Relaxed structures from a DFT study of the reaction Si-H + NH3 → Si-NH2 + H2 of one molecule with one Si-H bond in hydrogenated amorphous silicon carbonitride (SiCN:H) with 39% H (modelled as Si36N22C28H54)

They can include metastable forms, forms that only their symmetry keeps from distorting, and reference structures, such as a clean host or a free molecule. Many lattices were held, and may come from another functional. Learned potentials proposed many of the starting structures, and made any amorphous part.

A cell of the film with the gas or its products, at a minimum along the reaction's path (28 C, 57 H, 23 N and 36 Si atoms), relaxed in r2SCAN+rVV10:
144
Lattice="11.2074 -0.1609 0 -0.1613 11.5685 -0.4409 -0.002 -0.445 11.0987" pbc="T T T"
C 5.534 8.336 -0.274
C 0.98 7.965 -0.24
Si 3.718 2.131 -0.042
H 0.071 8.512 0.054
N 3.315 3.819 0.199
N 11.117 4.674 0.2
N 8.112 6.812 0.19
N 6.531 10.949 0.222
C 5.611 2.381 0.327
H 0.917 4.909 0.341
Si 4.633 6.849 0.389
Si 7.425 5.251 0.529
H 10.66 5.52 0.535
H 1.495 7.606 0.646
H 6.261 0.29 0.716
H 10.786 3.872 0.73
N 5.677 5.453 0.688
H 10.059 10.597 0.676
N 9.051 10.55 0.795
Si 2.853 11.018 0.823
H 8.453 7.312 1.009
Si 5.79 9.637 0.985
Si 4.851 3.983 1.058
H 5.883 1.804 1.221
N 3.181 1.184 1.305
H 0.63 11.242 1.399
N 4.286 10.225 1.645
H 2.99 8.081 1.714
H 0.332 2.192 1.905
C 3.652 7.238 1.907
N 7.053 9.089 2.02
H 1.129 9.665 2.044
C 1.416 10.721 1.953
H 3.04 6.361 2.147
C 8.036 4.639 2.191
H 9.127 4.619 2.281
Si 8.556 9.866 2.344
H 7.675 3.616 2.372
H 0.39 4.721 2.552
H 6.877 8.257 2.579
H 10.446 10.989 2.591
H 9.514 8.765 2.657
C 4.243 3.614 2.756
H 4.252 7.497 2.777
Si 3.474 1.914 2.916
H 3.51 4.393 3
H 7.638 5.269 2.999
H 5.748 1.241 3.296
Si 4.471 10.719 3.316
Si 0.453 2.513 3.357
N 0.486 4.231 3.438
H 5.018 3.654 3.522
H 1.284 7.203 3.743
C 4.798 0.958 3.769
H 5.791 7.441 3.835
N 8.484 10.831 3.894
H 9.411 2.133 4.02
Si 1.76 -0.187 4.148
C 1.994 1.732 4.082
H 3.873 6.102 4.126
N 10.298 1.68 4.24
N 2.985 10.511 4.232
Si 10.23 -0.053 4.34
N 5.823 10.075 4.276
H 7.187 1.902 4.657
C 1.346 6.817 4.772
N 0.24 11.121 4.818
H 5.162 4.694 4.899
Si 0.559 5.11 4.919
Si 5.748 8.452 4.93
H 9.425 5.724 4.96
Si 7.131 11.072 4.998
Si 3.167 6.782 5.211
H 8.202 8.199 5.283
H 0.786 7.524 5.399
Si 5.018 1.274 5.586
C 6.877 1.356 5.558
C 10.06 5.141 5.64
Si 2.237 2.53 5.831
H 9.6 4.156 5.77
C 4.049 8.372 5.756
N 1.57 4.146 5.943
C 7.336 7.949 5.914
Si 3.421 10.168 5.864
H 7.324 4.544 5.987
H 7.282 6.855 6.007
Si 4.902 4.376 6.319
C 4.051 2.645 6.414
H 9.549 1.909 6.547
H 10.057 5.644 6.614
N 4.7 -0.095 6.691
C 6.734 4.15 6.827
C 3.7 5.8 6.82
H 0.201 2.157 6.87
C 7.312 10.652 6.891
Si 0.759 -0.134 6.968
C 1.155 1.666 7.11
Si 7.252 2.345 7.093
C 2.082 10.418 7.134
H 1.642 9.429 7.287
Si 2.087 5.008 7.364
Si 4.209 7.498 7.38
H 10.157 9.718 7.421
C 9.002 1.875 7.496
Si 7.206 8.86 7.542
H 1.117 6.111 7.624
C 10.351 10.782 7.625
H 7.007 4.757 7.697
Si 5.873 -0.172 7.987
N 5.69 8.123 8.014
Si 8.855 0.126 8.202
Si 4.473 2.277 8.245
H 9.535 2.486 8.235
C 6.17 1.595 8.431
H 10.794 10.791 8.637
N 2.078 3.943 8.741
H 0.717 8.792 8.699
Si 2.979 11.024 8.743
Si 1.604 2.254 8.803
N 3.281 8.117 8.76
N 4.688 3.858 8.925
C 4.791 10.586 8.956
H 6.977 6.235 9.136
H 9.139 8.584 9.214
C 3.161 1.317 9.319
H 5.609 4.09 9.28
H 7.862 4.099 9.327
Si 4.821 8.777 9.348
C 8.064 8.813 9.307
H 3.28 6.614 9.635
Si 1.846 8.619 9.639
H 0.494 2.039 9.772
Si 3.33 4.319 9.871
C 8.386 0.454 10.04
Si 6.993 1.87 10.105
Si 7.226 7.315 10.125
H 5.172 -0.361 10.267
C 7.884 3.555 10.281
H 0.65 6.645 10.282
N 2.39 10.174 10.256
H 8.962 3.378 10.425
N 3.441 5.907 10.358
H 9.295 0.923 10.46
Si 8.019 10.383 10.504

A cell of the film with the gas or its products, at a minimum along the reaction's path (28 C, 57 H, 23 N and 36 Si atoms), relaxed in r2SCAN+rVV10:
144
Lattice="11.2074 -0.1609 0 -0.1613 11.5685 -0.4409 -0.002 -0.445 11.0987" pbc="T T T"
C 5.542 8.423 -0.252
C 1.002 8.037 -0.19
Si 3.733 2.218 -0.013
H 0.096 8.588 0.104
N 3.334 3.906 0.226
N 8.127 6.896 0.192
N 6.529 11.027 0.252
C 5.626 2.461 0.356
Si 4.653 6.934 0.413
Si 7.446 5.343 0.557
N 5.7 5.537 0.711
H 1.525 7.693 0.696
H 10.037 10.632 0.719
H 6.267 0.371 0.756
N 9.031 10.602 0.836
Si 2.868 11.098 0.861
H 8.545 7.382 0.982
Si 5.792 9.716 1.017
Si 4.869 4.068 1.081
N 3.183 1.27 1.332
H 5.898 1.887 1.252
H 0.63 11.297 1.448
H 3.018 8.162 1.748
N 4.292 10.307 1.681
H 0.377 2.271 1.91
C 3.681 7.319 1.936
C 1.433 10.798 1.992
N 7.037 9.158 2.063
H 1.166 9.738 2.1
C 8.084 4.741 2.208
H 3.071 6.441 2.177
H 9.179 4.695 2.251
H 7.707 3.728 2.412
Si 8.539 9.932 2.385
H 0.556 4.803 2.539
H 6.861 8.315 2.604
H 10.448 11.06 2.613
H 9.497 8.834 2.709
C 4.262 3.699 2.781
H 4.286 7.575 2.802
Si 3.483 2.002 2.944
H 3.537 4.484 3.028
H 7.735 5.387 3.023
H 5.752 1.323 3.326
Si 4.475 10.804 3.35
Si 0.469 2.599 3.364
N 0.494 4.319 3.429
H 5.04 3.732 3.545
H 1.315 7.29 3.74
C 4.8 1.043 3.796
H 5.794 7.526 3.872
N 8.485 10.921 3.923
H 9.418 2.218 3.985
C 2.001 1.823 4.108
H 3.904 6.194 4.148
Si 1.768 -0.095 4.178
N 10.303 1.772 4.228
N 5.825 10.166 4.308
N 2.989 10.6 4.266
Si 10.233 0.036 4.354
H 7.185 1.991 4.685
C 1.369 6.902 4.769
N 0.246 11.229 4.839
H 5.187 4.767 4.926
Si 0.576 5.2 4.914
H 9.444 5.824 4.955
Si 5.754 8.544 4.96
Si 7.132 11.162 5.027
Si 3.187 6.873 5.225
H 8.207 8.291 5.306
H 0.804 7.61 5.39
Si 5.016 1.362 5.614
C 6.873 1.444 5.584
C 10.073 5.226 5.626
H 9.609 4.24 5.736
C 4.053 8.465 5.783
Si 2.237 2.622 5.863
C 7.344 8.038 5.938
Si 3.419 10.258 5.898
N 1.578 4.242 5.954
H 7.344 4.648 6.049
H 7.291 6.944 6.029
Si 4.916 4.461 6.348
C 4.052 2.735 6.443
H 9.541 1.978 6.556
H 10.069 5.713 6.609
N 4.694 -0.002 6.723
C 3.718 5.89 6.831
H 0.199 2.266 6.911
C 6.742 4.236 6.872
C 7.302 10.738 6.913
Si 0.753 -0.034 6.996
Si 7.252 2.428 7.118
C 1.149 1.771 7.156
H 10.09 9.8 7.226
C 2.077 10.51 7.167
H 1.631 9.523 7.318
Si 2.107 5.109 7.369
Si 4.219 7.586 7.401
C 8.998 1.946 7.508
H 1.139 6.218 7.623
Si 7.209 8.949 7.565
C 10.319 10.82 7.574
H 7.001 4.822 7.761
Si 5.873 -0.084 8.012
N 5.696 8.208 8.039
Si 8.854 0.197 8.218
H 9.544 2.548 8.24
Si 4.473 2.365 8.273
C 6.171 1.684 8.459
H 10.733 10.687 8.582
Si 1.613 2.364 8.846
N 2.088 4.056 8.752
N 3.29 8.197 8.78
H 0.725 8.883 8.752
Si 2.983 11.107 8.773
N 4.69 3.945 8.951
C 4.795 10.672 8.978
H 6.963 6.311 9.163
H 9.145 8.673 9.23
H 5.61 4.166 9.318
C 8.068 8.895 9.326
C 3.155 1.403 9.355
H 8.045 4.13 9.382
Si 4.827 8.863 9.372
H 3.312 6.7 9.655
Si 1.864 8.687 9.677
Si 3.333 4.413 9.9
N 0.35 2.216 10.016
H 10.947 2.87 10.049
C 8.383 0.518 10.058
Si 7.003 1.937 10.131
Si 7.229 7.399 10.141
H 5.178 -0.282 10.294
C 7.928 3.61 10.342
N 2.428 10.236 10.294
N 3.462 5.999 10.384
H 0.664 6.704 10.356
H 9.297 0.991 10.459
Si 8.018 10.455 10.534
H 0.27 11.063 10.546
H 8.961 3.353 10.631
H 11.085 -0.166 10.953
H 0.651 2.024 10.971

A cell of the film after the reaction, with the volatile product taken out (28 C, 55 H, 23 N and 36 Si atoms), relaxed in r2SCAN+rVV10:
142
Lattice="11.2074 -0.1609 0 -0.1613 11.5685 -0.4409 -0.002 -0.445 11.0987" pbc="T T T"
C 5.541 8.426 -0.251
C 0.999 8.05 -0.187
Si 3.749 2.22 -0.016
H 0.086 8.592 0.1
N 3.342 3.904 0.229
N 8.128 6.902 0.189
N 6.535 11.036 0.25
C 5.638 2.467 0.355
Si 4.65 6.935 0.412
Si 7.449 5.348 0.552
H 6.259 0.375 0.729
N 5.702 5.541 0.708
H 1.526 7.725 0.705
H 10.063 10.69 0.686
N 9.055 10.639 0.809
Si 2.858 11.108 0.848
H 8.556 7.386 0.974
Si 5.795 9.724 1.011
Si 4.876 4.071 1.082
H 5.916 1.893 1.249
N 3.189 1.278 1.327
H 0.635 11.341 1.423
N 4.288 10.312 1.67
H 3.024 8.165 1.759
H 0.372 2.284 1.915
C 3.681 7.315 1.937
N 7.059 9.178 2.043
C 1.419 10.82 1.979
H 1.129 9.765 2.069
C 8.092 4.742 2.199
H 9.187 4.696 2.238
H 3.064 6.44 2.171
H 7.715 3.729 2.403
Si 8.561 9.959 2.362
H 0.557 4.816 2.552
H 6.902 8.328 2.58
H 10.448 11.077 2.612
H 9.52 8.861 2.681
C 4.272 3.701 2.783
H 4.289 7.558 2.805
Si 3.484 2.007 2.942
H 3.551 4.489 3.032
H 7.745 5.387 3.017
H 5.75 1.322 3.322
Si 4.47 10.805 3.341
Si 0.469 2.608 3.368
N 0.491 4.328 3.44
H 5.05 3.729 3.547
C 4.798 1.043 3.793
H 1.29 7.3 3.764
H 5.795 7.527 3.861
N 8.485 10.932 3.911
H 9.419 2.23 3.994
C 2 1.828 4.108
Si 1.762 -0.09 4.174
N 10.304 1.782 4.235
H 3.877 6.187 4.155
N 5.823 10.163 4.298
N 2.983 10.6 4.258
Si 10.232 0.047 4.356
H 7.183 1.992 4.677
C 1.351 6.907 4.79
N 0.24 11.231 4.842
H 5.173 4.783 4.932
Si 0.566 5.201 4.929
H 9.433 5.822 4.972
Si 5.749 8.541 4.952
Si 7.13 11.162 5.016
Si 3.171 6.871 5.236
H 8.202 8.29 5.303
H 0.789 7.609 5.42
Si 5.015 1.363 5.61
C 6.873 1.445 5.577
C 10.062 5.219 5.639
H 9.597 4.232 5.74
C 4.049 8.462 5.781
Si 2.235 2.622 5.867
C 7.338 8.037 5.934
Si 3.418 10.258 5.891
N 1.568 4.239 5.967
H 7.333 4.65 6.038
H 7.284 6.943 6.024
C 4.052 2.735 6.442
Si 4.906 4.466 6.352
H 9.546 1.98 6.547
H 10.056 5.697 6.626
N 4.698 -0.004 6.716
C 3.7 5.89 6.845
H 0.202 2.266 6.921
C 6.738 4.238 6.865
C 7.308 10.739 6.906
Si 0.753 -0.037 7
Si 7.253 2.43 7.11
C 1.152 1.766 7.16
C 2.08 10.512 7.162
H 1.636 9.525 7.319
Si 2.09 5.098 7.39
Si 4.21 7.588 7.405
H 10.134 9.79 7.36
C 9.002 1.95 7.498
H 1.12 6.203 7.648
Si 7.205 8.949 7.56
C 10.338 10.839 7.622
H 7.003 4.826 7.751
Si 5.874 -0.084 8.008
N 5.692 8.209 8.037
Si 8.858 0.201 8.216
H 9.542 2.569 8.222
Si 4.481 2.367 8.271
C 6.178 1.686 8.453
H 10.769 10.813 8.636
H 0.719 8.868 8.733
N 2.067 4.037 8.774
N 3.285 8.204 8.786
Si 2.982 11.111 8.771
Si 1.625 2.331 8.856
N 4.681 3.949 8.947
C 4.795 10.672 8.979
H 6.959 6.316 9.163
H 9.141 8.674 9.226
C 3.183 1.404 9.348
H 5.6 4.187 9.306
C 8.064 8.898 9.321
H 8.02 4.149 9.368
Si 4.826 8.865 9.372
H 3.3 6.701 9.659
Si 1.851 8.7 9.672
Si 3.326 4.409 9.905
N 0.422 2.006 10.047
C 8.381 0.527 10.051
Si 7.009 1.947 10.125
H 10.816 2.454 10.065
Si 7.227 7.403 10.14
H 5.178 -0.276 10.29
C 7.929 3.623 10.328
N 2.396 10.259 10.283
N 3.459 5.997 10.384
H 0.677 6.706 10.37
H 9.3 0.964 10.475
Si 8.017 10.464 10.52
H 8.973 3.39 10.598
H 0.756 1.895 11.004

A cell of the film after the reaction, with the volatile product taken out (28 C, 55 H, 23 N and 36 Si atoms), relaxed in r2SCAN+rVV10:
142
Lattice="11.2074 -0.1609 0 -0.1613 11.5685 -0.4409 -0.002 -0.445 11.0987" pbc="T T T"
C 5.573 8.408 -0.25
C 1.03 8.032 -0.186
Si 3.76 2.204 -0.018
H 0.114 8.568 0.104
N 3.364 3.891 0.231
N 8.158 6.879 0.186
C 5.654 2.446 0.349
N 6.571 11.022 0.264
Si 4.686 6.914 0.412
Si 7.484 5.319 0.541
H 6.28 0.354 0.72
N 5.735 5.517 0.705
H 1.56 7.706 0.704
H 10.094 10.595 0.683
N 9.085 10.605 0.81
Si 2.883 11.092 0.848
H 8.581 7.36 0.976
Si 5.822 9.706 1.013
Si 4.903 4.05 1.08
H 5.932 1.87 1.242
N 3.213 1.259 1.329
H 0.656 11.317 1.425
N 4.312 10.292 1.667
H 3.058 8.142 1.759
H 0.399 2.272 1.911
C 3.714 7.292 1.938
N 7.081 9.154 2.049
C 1.445 10.799 1.979
H 1.159 9.742 2.072
C 8.13 4.711 2.187
H 9.224 4.658 2.219
H 3.097 6.416 2.169
H 7.748 3.7 2.392
Si 8.582 9.935 2.366
H 0.6 4.805 2.564
H 6.921 8.303 2.582
H 10.475 11.065 2.612
H 9.545 8.84 2.684
C 4.299 3.681 2.782
H 4.32 7.533 2.807
Si 3.508 1.988 2.942
H 3.581 4.472 3.033
H 7.792 5.359 3.006
H 5.772 1.302 3.321
Si 4.493 10.785 3.34
Si 0.491 2.591 3.365
N 0.515 4.311 3.446
H 5.079 3.707 3.544
C 4.821 1.022 3.794
H 1.304 7.28 3.774
H 5.818 7.505 3.864
N 8.51 10.913 3.91
H 9.442 2.216 3.999
C 2.022 1.809 4.11
Si 1.786 -0.108 4.175
N 10.327 1.766 4.234
H 3.887 6.166 4.157
N 5.846 10.143 4.298
N 3.006 10.579 4.257
Si 10.255 0.032 4.356
H 7.205 1.971 4.675
C 1.367 6.887 4.8
N 0.263 11.213 4.844
H 5.183 4.768 4.931
Si 0.584 5.179 4.939
H 9.45 5.791 4.974
Si 5.773 8.521 4.953
Si 7.154 11.144 5.015
Si 3.188 6.852 5.241
H 8.226 8.27 5.302
H 0.804 7.588 5.43
Si 5.039 1.343 5.61
C 6.896 1.426 5.576
C 10.079 5.195 5.647
H 9.619 4.207 5.756
C 4.073 8.442 5.781
Si 2.256 2.601 5.87
C 7.362 8.017 5.934
Si 3.443 10.237 5.889
N 1.588 4.218 5.977
H 7.347 4.625 6.022
H 7.309 6.923 6.025
C 4.073 2.715 6.441
Si 4.924 4.447 6.351
H 9.57 1.959 6.548
H 10.071 5.679 6.63
N 4.722 -0.025 6.716
H 0.223 2.24 6.939
C 6.758 4.22 6.856
C 3.719 5.871 6.851
C 7.333 10.719 6.905
Si 0.782 -0.057 6.999
Si 7.281 2.413 7.109
C 1.177 1.743 7.168
C 2.106 10.49 7.161
H 1.664 9.502 7.318
Si 2.107 5.083 7.397
Si 4.234 7.57 7.407
H 10.161 9.78 7.372
C 9.027 1.933 7.499
Si 7.231 8.93 7.56
C 10.366 10.83 7.63
H 7.03 4.815 7.735
H 1.138 6.189 7.65
Si 5.9 -0.102 8.007
N 5.716 8.192 8.036
Si 8.877 0.189 8.215
H 9.583 2.519 8.239
Si 4.505 2.344 8.268
C 6.201 1.667 8.448
H 10.796 10.78 8.646
H 0.743 8.847 8.735
N 2.081 4.032 8.791
N 3.312 8.19 8.79
Si 3.012 11.095 8.766
Si 1.641 2.334 8.858
N 4.704 3.928 8.943
C 4.823 10.655 8.982
H 6.989 6.302 9.159
H 9.168 8.658 9.224
C 3.203 1.388 9.341
H 7.992 4.134 9.349
H 5.625 4.166 9.297
C 8.092 8.882 9.321
Si 4.855 8.846 9.374
H 3.332 6.688 9.661
Si 1.877 8.685 9.672
Si 3.357 4.394 9.907
N 0.384 2.184 10.041
C 8.404 0.511 10.051
Si 7.029 1.931 10.12
Si 7.259 7.385 10.14
H 5.203 -0.288 10.29
C 7.948 3.604 10.309
N 2.411 10.25 10.28
N 3.493 5.982 10.383
H 0.709 6.689 10.368
H 9.31 0.995 10.454
H 9.006 3.368 10.515
Si 8.048 10.449 10.523
H 0.365 1.306 10.557
H 0.399 2.932 10.732

A cell of the film with the gas or its products, at a minimum along the reaction's path (28 C, 57 H, 23 N and 36 Si atoms), relaxed in r2SCAN+rVV10:
144
Lattice="11.2074 -0.1609 0 -0.1613 11.5685 -0.4409 -0.002 -0.445 11.0987" pbc="T T T"
C 1.028 7.931 -0.182
C 5.57 8.313 -0.244
Si 3.737 2.112 -0.003
H 0.117 8.477 0.108
N 8.159 6.803 0.152
N 3.347 3.798 0.251
N 6.598 10.921 0.28
C 5.632 2.34 0.364
Si 4.675 6.825 0.423
Si 7.48 5.277 0.617
H 6.277 0.235 0.68
N 5.723 5.426 0.719
H 1.552 7.599 0.708
H 10.108 10.509 0.707
N 9.098 10.503 0.83
H 8.595 7.308 0.92
Si 2.897 10.989 0.863
Si 5.838 9.605 1.023
Si 4.89 3.957 1.097
H 5.83 1.72 1.246
N 3.219 1.157 1.346
H 0.674 11.203 1.448
N 4.336 10.201 1.68
H 7.553 2.251 1.783
H 9.143 2.583 1.809
H 3.046 8.058 1.769
H 8.643 1.029 1.905
C 3.707 7.211 1.949
H 0.361 2.102 1.969
C 1.465 10.684 1.996
N 7.097 9.048 2.057
H 1.184 9.627 2.089
N 8.43 1.98 2.219
H 3.096 6.334 2.188
H 9.188 4.834 2.421
C 8.107 5.008 2.358
Si 8.602 9.815 2.392
H 0.669 4.636 2.561
H 6.924 8.201 2.594
H 10.488 10.959 2.633
H 9.563 8.714 2.689
C 4.291 3.587 2.798
H 4.316 7.46 2.815
H 7.612 4.202 2.908
H 7.89 5.936 2.905
Si 3.524 1.883 2.96
H 3.562 4.368 3.048
H 5.809 1.217 3.344
Si 0.494 2.45 3.415
Si 4.525 10.694 3.353
N 0.512 4.175 3.452
H 5.069 3.622 3.562
C 4.853 0.932 3.806
H 1.342 7.154 3.753
Si 1.654 11.343 3.75
H 9.471 1.997 3.946
H 5.835 7.414 3.868
N 8.541 10.782 3.941
C 2.052 1.69 4.129
H 3.937 6.068 4.167
N 10.358 1.638 4.332
N 5.872 10.049 4.313
N 3.043 10.477 4.269
Si 10.288 -0.093 4.395
H 7.258 1.867 4.7
C 1.398 6.767 4.782
H 5.227 4.659 4.948
Si 0.606 5.062 4.932
N 0.3 11.068 4.861
H 9.482 5.706 4.998
Si 5.793 8.425 4.962
Si 7.181 11.047 5.034
Si 3.216 6.747 5.242
H 8.244 8.166 5.318
H 0.828 7.473 5.402
Si 5.072 1.248 5.625
C 6.928 1.329 5.6
C 10.106 5.082 5.65
H 9.636 4.095 5.719
C 4.093 8.34 5.789
Si 2.288 2.495 5.872
C 7.376 7.919 5.947
Si 3.471 10.139 5.903
N 1.618 4.111 5.974
H 7.32 6.826 6.045
H 7.381 4.542 6.078
Si 4.952 4.347 6.368
C 4.1 2.616 6.459
H 9.59 1.894 6.592
H 10.104 5.531 6.65
N 4.746 -0.12 6.735
H 0.243 2.119 6.891
C 6.779 4.123 6.896
C 3.743 5.77 6.858
C 7.354 10.628 6.925
Si 0.809 -0.17 7.006
C 1.196 1.634 7.147
Si 7.298 2.316 7.136
C 2.131 10.386 7.175
H 1.691 9.396 7.327
Si 2.126 4.98 7.394
Si 4.249 7.472 7.415
C 9.046 1.847 7.543
H 10.201 9.684 7.451
H 1.158 6.089 7.639
Si 7.245 8.84 7.567
C 10.396 10.747 7.658
H 7.039 4.7 7.791
Si 5.919 -0.193 8.029
N 5.725 8.112 8.047
Si 8.9 0.092 8.232
Si 4.514 2.25 8.291
H 9.576 2.452 8.288
C 6.216 1.576 8.484
H 0.754 8.758 8.744
H 10.835 10.753 8.672
Si 1.635 2.23 8.837
N 2.088 3.929 8.789
N 3.319 8.091 8.794
Si 3.016 10.995 8.784
N 4.704 3.828 8.976
C 4.832 10.567 9
H 6.963 6.203 9.141
H 9.175 8.532 9.232
H 5.622 4.076 9.332
C 8.103 8.778 9.322
C 3.187 1.291 9.36
Si 4.854 8.758 9.384
H 8.026 4.053 9.486
H 3.333 6.587 9.665
Si 1.885 8.583 9.682
H 0.519 2.031 9.808
Si 3.345 4.297 9.923
C 8.43 0.407 10.07
Si 7.242 7.287 10.117
Si 7.041 1.829 10.163
H 5.198 -0.374 10.31
N 2.432 10.14 10.296
C 7.966 3.499 10.435
N 3.484 5.886 10.394
H 0.699 6.592 10.37
H 9.339 0.873 10.492
Si 8.067 10.331 10.527
H 9.023 3.263 10.646

A cell of the film with the gas or its products, at a minimum along the reaction's path (28 C, 57 H, 23 N and 36 Si atoms), relaxed in r2SCAN+rVV10:
144
Lattice="11.2074 -0.1609 0 -0.1613 11.5685 -0.4409 -0.002 -0.445 11.0987" pbc="T T T"
C 5.5 8.266 -0.2
C 0.941 7.905 -0.15
Si 3.693 2.059 0.026
H 0.061 8.483 0.171
N 6.431 10.873 0.195
N 3.277 3.742 0.277
H 0.311 4.652 0.305
N 8.078 6.743 0.264
C 5.576 2.317 0.402
H 10.923 4.931 0.408
Si 4.603 6.78 0.464
Si 7.396 5.186 0.611
H 1.47 7.527 0.719
N 5.647 5.381 0.762
H 6.314 0.235 0.915
N 8.99 10.656 0.901
Si 2.815 10.934 0.898
H 9.833 11.228 0.908
Si 5.761 9.579 1.043
Si 4.814 3.915 1.132
H 8.499 7.226 1.054
H 1.019 1.805 1.217
H 10.727 2.361 1.208
H 5.842 1.735 1.294
N 3.136 1.108 1.371
H 0.542 10.922 1.476
N 4.262 10.158 1.722
N 0.172 1.967 1.757
H 2.967 8.011 1.788
C 3.628 7.168 1.984
C 1.403 10.564 2.041
N 7.061 9.079 2.062
H 3.014 6.293 2.224
H 1.275 9.485 2.202
H 9.127 4.543 2.314
C 8.032 4.567 2.258
H 7.672 3.544 2.442
Si 8.552 9.876 2.412
H 0.577 4.64 2.623
H 6.915 8.234 2.611
H 9.513 8.774 2.707
H 10.422 10.991 2.683
C 4.204 3.543 2.83
H 4.23 7.427 2.852
Si 3.433 1.842 2.988
H 3.474 4.325 3.074
H 7.661 5.193 3.08
H 5.709 1.186 3.371
Si 0.384 2.441 3.407
Si 4.44 10.651 3.391
N 0.395 4.165 3.502
H 4.978 3.581 3.597
C 4.76 0.892 3.84
H 1.248 7.127 3.801
Si 1.554 11.299 3.769
H 5.776 7.384 3.9
N 8.457 10.795 3.989
C 1.936 1.657 4.126
H 9.377 2.129 4.217
H 3.841 6.035 4.201
N 5.796 10.011 4.347
N 2.953 10.451 4.309
Si 10.196 -0.078 4.442
N 10.268 1.658 4.377
H 7.146 1.841 4.734
C 1.308 6.743 4.83
N 0.204 11.055 4.895
H 5.128 4.625 4.973
Si 0.509 5.039 4.984
Si 5.721 8.389 5.002
H 9.384 5.673 5.054
Si 7.095 11.015 5.078
Si 3.129 6.716 5.28
H 8.172 8.142 5.366
H 0.745 7.453 5.451
C 6.832 1.297 5.635
Si 4.974 1.21 5.657
C 10.018 5.078 5.722
H 9.55 4.096 5.847
C 4.017 8.305 5.827
Si 2.184 2.461 5.889
Si 3.383 10.102 5.938
N 1.524 4.078 6.013
C 7.306 7.889 5.995
H 7.28 4.496 6.087
H 7.254 6.796 6.087
Si 4.855 4.309 6.391
C 4.001 2.578 6.481
H 9.505 1.858 6.622
H 10.028 5.571 6.701
N 4.661 -0.158 6.762
H 0.155 2.084 6.938
C 6.683 4.089 6.915
C 3.655 5.733 6.891
Si 0.721 -0.204 7.042
C 7.271 10.592 6.971
C 1.111 1.599 7.181
Si 7.205 2.284 7.17
C 2.041 10.348 7.206
Si 2.042 4.943 7.433
H 1.601 9.358 7.358
Si 4.173 7.431 7.454
H 10.111 9.656 7.489
C 8.956 1.816 7.569
Si 7.168 8.799 7.625
H 1.074 6.05 7.685
C 10.31 10.718 7.698
H 6.943 4.686 7.796
Si 5.828 -0.236 8.061
N 5.655 8.053 8.091
Si 8.814 0.064 8.271
Si 4.424 2.21 8.314
H 9.488 2.424 8.311
C 6.123 1.533 8.507
H 10.748 10.72 8.712
N 2.008 3.889 8.829
N 3.243 8.043 8.834
H 0.679 8.717 8.772
Si 2.932 10.952 8.815
Si 1.563 2.19 8.868
N 4.623 3.788 8.998
C 4.736 10.519 9.014
H 6.949 6.176 9.212
H 5.544 4.031 9.349
H 9.108 8.53 9.302
C 3.112 1.249 9.392
H 7.91 4.017 9.416
Si 4.781 8.712 9.421
C 8.032 8.757 9.401
H 3.251 6.545 9.712
Si 1.805 8.544 9.716
H 0.44 1.985 9.835
Si 3.272 4.253 9.957
C 8.35 0.402 10.106
Si 6.954 1.804 10.177
Si 7.194 7.253 10.206
H 5.136 -0.448 10.335
N 2.351 10.102 10.329
C 7.867 3.48 10.372
N 3.411 5.84 10.435
H 0.57 6.595 10.385
H 9.264 0.867 10.517
H 8.927 3.255 10.581
Si 7.973 10.34 10.575
